Relaxed surfaces of NTi2Mg6 (P-3m1)

Miller indices refer to the conventional cell with roughly a = 3.0 Å, c = 20.2 Å. A slab's termination, or an adsorbate's site, needn't be the most stable one. Unless it was free, the lattice is the bulk crystal's, which may come from another functional.

A (0001) slab (6 Mg, 1 N and 2 Ti atoms), relaxed in RPBE:
9
Lattice="3.1568 0 0 -1.5784 2.7339 0 0 0 32.3341" pbc="T T F"
Mg 0 1.823 7.171
Mg 1.578 0.911 9.902
Mg 0 1.823 12.59
Ti 1.578 0.911 15.092
N 0 0 16.167
Ti 0 1.823 17.242
Mg 1.578 0.911 19.744
Mg 0 1.823 22.432
Mg 1.578 0.911 25.163

A (0001) slab with Cl added as an adsorbate (1 Cl, 18 Mg, 3 N and 6 Ti atoms), relaxed in RPBE with the first 21 atoms held:
28
Lattice="0 5.4677 0 -4.7352 2.7339 0 0 0 32.3341" pbc="T T F"
Mg -3.157 1.823 5.921
Mg 0 1.823 5.921
Mg -1.578 4.556 5.921
Mg -1.578 0.911 8.652
Mg -3.157 3.645 8.652
Mg 0 3.645 8.652
Mg -3.157 1.823 11.34
Mg 0 1.823 11.34
Mg -1.578 4.556 11.34
Ti -1.578 0.911 13.842
Ti -3.157 3.645 13.842
Ti 0 3.645 13.842
N 0 0 14.917
N -1.578 2.734 14.917
N -3.157 5.468 14.917
Ti -3.157 1.823 15.992
Ti 0 1.823 15.992
Ti -1.578 4.556 15.992
Mg -1.578 0.911 18.494
Mg -3.157 3.645 18.494
Mg 0 3.645 18.494
Mg -3.164 1.827 21.187
Mg 0 1.815 21.187
Mg -1.571 4.56 21.187
Mg -1.589 0.917 23.848
Mg 0 3.633 23.848
Mg -3.146 3.651 23.848
Cl 0 0 25.7

A (0001) slab with Cl added as an adsorbate (1 Cl, 18 Mg, 3 N and 6 Ti atoms), relaxed in RPBE with the first 21 atoms held:
28
Lattice="0 5.4677 0 -4.7352 2.7339 0 0 0 32.3341" pbc="T T F"
Mg -3.157 1.823 5.921
Mg 0 1.823 5.921
Mg -1.578 4.556 5.921
Mg -1.578 0.911 8.652
Mg -3.157 3.645 8.652
Mg 0 3.645 8.652
Mg -3.157 1.823 11.34
Mg 0 1.823 11.34
Mg -1.578 4.556 11.34
Ti -1.578 0.911 13.842
Ti -3.157 3.645 13.842
Ti 0 3.645 13.842
N 0 0 14.917
N -1.578 2.734 14.917
N -3.157 5.468 14.917
Ti -3.157 1.823 15.992
Ti 0 1.823 15.992
Ti -1.578 4.556 15.992
Mg -1.578 0.911 18.494
Mg -3.157 3.645 18.494
Mg 0 3.645 18.494
Mg -3.169 1.83 21.181
Mg -0.013 1.83 21.179
Mg -1.592 4.564 21.179
Mg -1.562 0.902 23.832
Mg -0.05 3.64 23.832
Mg -3.177 3.691 23.832
Cl -3.172 1.831 25.653

A (0001) slab with Cl added as an adsorbate (1 Cl, 18 Mg, 3 N and 6 Ti atoms), relaxed in RPBE with the first 21 atoms held:
28
Lattice="0 5.4677 0 -4.7352 2.7339 0 0 0 32.3341" pbc="T T F"
Mg -3.157 1.823 5.921
Mg 0 1.823 5.921
Mg -1.578 4.556 5.921
Mg -1.578 0.911 8.652
Mg -3.157 3.645 8.652
Mg 0 3.645 8.652
Mg -3.157 1.823 11.34
Mg 0 1.823 11.34
Mg -1.578 4.556 11.34
Ti -1.578 0.911 13.842
Ti -3.157 3.645 13.842
Ti 0 3.645 13.842
N 0 0 14.917
N -1.578 2.734 14.917
N -3.157 5.468 14.917
Ti -3.157 1.823 15.992
Ti 0 1.823 15.992
Ti -1.578 4.556 15.992
Mg -1.578 0.911 18.494
Mg -3.157 3.645 18.494
Mg 0 3.645 18.494
Mg -3.157 1.822 21.215
Mg 0 1.823 21.215
Mg -1.578 4.556 21.215
Mg -1.578 0.911 23.875
Mg -3.157 3.645 23.911
Mg 0 3.645 23.875
Cl -3.157 3.645 26.21

A (0001) slab with OH added as an adsorbate (1 H, 18 Mg, 3 N, 1 O and 6 Ti atoms), relaxed in RPBE with the first 21 atoms held:
29
Lattice="0 5.4677 0 -4.7352 2.7339 0 0 0 32.3341" pbc="T T F"
Mg -3.157 1.823 5.921
Mg 0 1.823 5.921
Mg -1.578 4.556 5.921
Mg -1.578 0.911 8.652
Mg -3.157 3.645 8.652
Mg 0 3.645 8.652
Mg -3.157 1.823 11.34
Mg 0 1.823 11.34
Mg -1.578 4.556 11.34
Ti -1.578 0.911 13.842
Ti -3.157 3.645 13.842
Ti 0 3.645 13.842
N 0 0 14.917
N -1.578 2.734 14.917
N -3.157 5.468 14.917
Ti -3.157 1.823 15.992
Ti 0 1.823 15.992
Ti -1.578 4.556 15.992
Mg -1.578 0.911 18.494
Mg -3.157 3.645 18.494
Mg 0 3.645 18.494
Mg -1.579 4.557 21.136
Mg -3.157 1.823 21.219
Mg -0.001 1.823 21.218
Mg -1.578 0.927 23.865
Mg -3.172 3.64 23.865
Mg -4.724 6.371 23.865
O -1.579 4.557 24.878
H -1.58 4.558 25.851

A (0001) slab with OH added as an adsorbate (1 H, 18 Mg, 3 N, 1 O and 6 Ti atoms), relaxed in RPBE with the first 21 atoms held:
29
Lattice="0 5.4677 0 -4.7352 2.7339 0 0 0 32.3341" pbc="T T F"
Mg -3.157 1.823 5.921
Mg 0 1.823 5.921
Mg -1.578 4.556 5.921
Mg -1.578 0.911 8.652
Mg -3.157 3.645 8.652
Mg 0 3.645 8.652
Mg -3.157 1.823 11.34
Mg 0 1.823 11.34
Mg -1.578 4.556 11.34
Ti -1.578 0.911 13.842
Ti -3.157 3.645 13.842
Ti 0 3.645 13.842
N 0 0 14.917
N -1.578 2.734 14.917
N -3.157 5.468 14.917
Ti -3.157 1.823 15.992
Ti 0 1.823 15.992
Ti -1.578 4.556 15.992
Mg -1.578 0.911 18.494
Mg -3.157 3.645 18.494
Mg 0 3.645 18.494
Mg -3.161 1.824 21.192
Mg 0 1.818 21.192
Mg -1.574 4.558 21.192
Mg -3.157 3.648 23.878
Mg 0 3.644 23.878
Mg -1.578 6.376 23.878
O -4.734 2.733 24.929
H -4.734 2.734 25.901
